Relaxed structures: P4/nmm WO3(001) on Pbcn Rh2O3(100)

1 cell of WO3(001) on 1 of Rh2O3(100), with [010] along [010]; the film is strained by +1.5% and −2.4% in the plane and +1.1% along its normal. The learned potential PET-MAD placed the film on the substrate, for up to three pairs of terminations. DFT then relaxed up to 6 Å on each side of the interface, with the rest of the substrate held and the rest of the film rigid, and the same atoms of each slab alone.

The interface (78 O, 28 Rh and 12 W atoms), relaxed in r2SCAN+rVV10:
118
Lattice="5.1769 0 0 0 5.3801 0 0 0 64" pbc="T T F"
O 0.542 2.039 7.257
O 4.633 4.729 7.252
Rh 1.216 0.198 7.589
Rh 3.956 2.888 7.588
O 2.855 1.347 8.255
O 2.316 4.039 8.257
Rh 1.309 2.517 9.077
Rh 3.863 5.207 9.074
O 0.551 0.578 9.432
O 4.617 3.267 9.432
O 3.131 0.615 10.857
O 2.042 3.305 10.858
Rh 3.873 2.517 11.187
Rh 1.302 5.207 11.187
O 0.26 1.342 11.957
O 4.917 4.032 11.959
Rh 3.881 0.164 12.731
Rh 1.295 2.854 12.731
O 3.137 2.079 13.054
O 2.039 4.769 13.054
O 0.549 2.079 14.482
O 4.628 4.769 14.482
Rh 1.293 0.164 14.806
Rh 3.884 2.854 14.806
O 2.85 1.345 15.579
O 2.327 4.035 15.579
Rh 1.293 2.526 16.352
Rh 3.884 5.216 16.352
O 0.549 0.611 16.676
O 4.628 3.301 16.676
O 3.137 0.611 18.104
O 2.039 3.301 18.104
Rh 3.881 2.526 18.428
Rh 1.295 5.216 18.428
O 0.262 1.345 19.201
O 4.915 4.035 19.201
Rh 3.881 0.164 19.974
Rh 1.295 2.854 19.974
O 3.137 2.079 20.298
O 2.039 4.769 20.298
O 0.549 2.079 21.726
O 4.628 4.769 21.726
Rh 1.293 0.164 22.049
Rh 3.884 2.854 22.049
O 2.85 1.345 22.823
O 2.327 4.035 22.823
Rh 1.293 2.526 23.596
Rh 3.884 5.216 23.596
O 0.549 0.611 23.919
O 4.628 3.301 23.919
O 3.137 0.611 25.348
O 2.039 3.301 25.348
Rh 3.881 2.526 25.671
Rh 1.295 5.216 25.671
O 0.262 1.35 26.441
O 4.911 4.042 26.443
Rh 3.872 0.177 27.213
Rh 1.293 2.86 27.208
O 3.121 2.076 27.537
O 2.046 4.771 27.541
O 0.543 2.101 28.947
O 4.625 4.803 28.951
Rh 1.306 0.181 29.313
Rh 3.867 2.852 29.307
O 2.863 1.325 30.112
O 2.319 4.022 30.095
Rh 1.243 2.482 30.802
Rh 3.951 5.151 30.786
O 0.533 0.638 31.133
O 4.647 3.326 31.112
O 1.916 2.783 32.606
W 2.178 2.867 34.315
O 3.534 1.544 34.434
O 3.419 4.3 34.352
O 0.785 4.17 34.618
O 0.904 1.427 34.653
W 4.758 0.172 34.934
O 2.204 2.87 36.494
O 4.617 0.147 36.649
W 2.153 2.863 38.258
O 0.896 1.465 38.549
O 3.482 1.56 38.55
O 0.795 4.151 38.546
O 3.384 4.253 38.547
W 4.732 0.171 38.833
O 2.142 2.858 40.482
O 4.729 0.168 40.576
W 2.143 2.861 42.225
O 0.896 1.465 42.512
O 3.482 1.56 42.513
O 0.795 4.151 42.509
O 3.384 4.253 42.51
W 4.732 0.171 42.796
O 2.142 2.858 44.445
O 4.729 0.168 44.539
W 2.143 2.861 46.188
O 0.896 1.465 46.475
O 3.482 1.56 46.476
O 0.795 4.151 46.472
O 3.384 4.253 46.473
W 4.732 0.171 46.759
O 2.142 2.858 48.408
O 4.729 0.168 48.502
W 2.143 2.861 50.151
O 0.896 1.465 50.438
O 3.482 1.56 50.439
O 0.795 4.151 50.436
O 3.384 4.253 50.436
W 4.732 0.171 50.722
O 2.143 2.855 52.432
O 4.73 0.17 52.468
W 2.147 2.861 54.145
O 0.931 1.468 54.573
O 3.478 1.607 54.581
O 0.793 4.099 54.579
O 3.346 4.247 54.562
W 4.738 0.169 54.867
O 4.728 0.168 56.549

The strained slab of P4/nmm WO3(001) alone (36 O and 12 W atoms), relaxed in r2SCAN+rVV10:
48
Lattice="5.1769 0 0 0 5.3801 0 0 0 38.4" pbc="T T F"
O 2.117 2.866 7.189
W 2.133 2.867 8.873
O 0.87 1.424 9.171
O 3.499 1.558 9.168
O 0.741 4.167 9.184
O 3.37 4.311 9.158
W 4.72 0.175 9.6
O 2.13 2.863 11.215
O 4.709 0.177 11.322
W 2.129 2.868 12.953
O 0.881 1.471 13.259
O 3.467 1.567 13.26
O 0.779 4.157 13.256
O 3.369 4.26 13.256
W 4.716 0.177 13.543
O 2.127 2.864 15.192
O 4.714 0.175 15.285
W 2.128 2.868 16.934
O 0.881 1.471 17.222
O 3.467 1.567 17.223
O 0.779 4.157 17.219
O 3.369 4.26 17.219
W 4.716 0.177 17.506
O 4.714 0.175 19.248
O 2.127 2.864 19.155
W 2.128 2.868 20.897
O 0.881 1.471 21.185
O 3.467 1.567 21.186
O 0.779 4.157 21.182
O 3.369 4.26 21.182
W 4.716 0.177 21.469
O 2.127 2.864 23.118
O 4.714 0.175 23.211
W 2.128 2.868 24.86
O 0.881 1.471 25.148
O 3.467 1.567 25.149
O 0.779 4.157 25.145
O 3.369 4.26 25.145
W 4.716 0.177 25.432
O 2.128 2.862 27.141
O 4.715 0.177 27.177
W 2.132 2.867 28.855
O 0.916 1.474 29.283
O 3.463 1.613 29.29
O 0.778 4.106 29.289
O 3.33 4.253 29.272
W 4.723 0.176 29.576
O 4.713 0.174 31.259
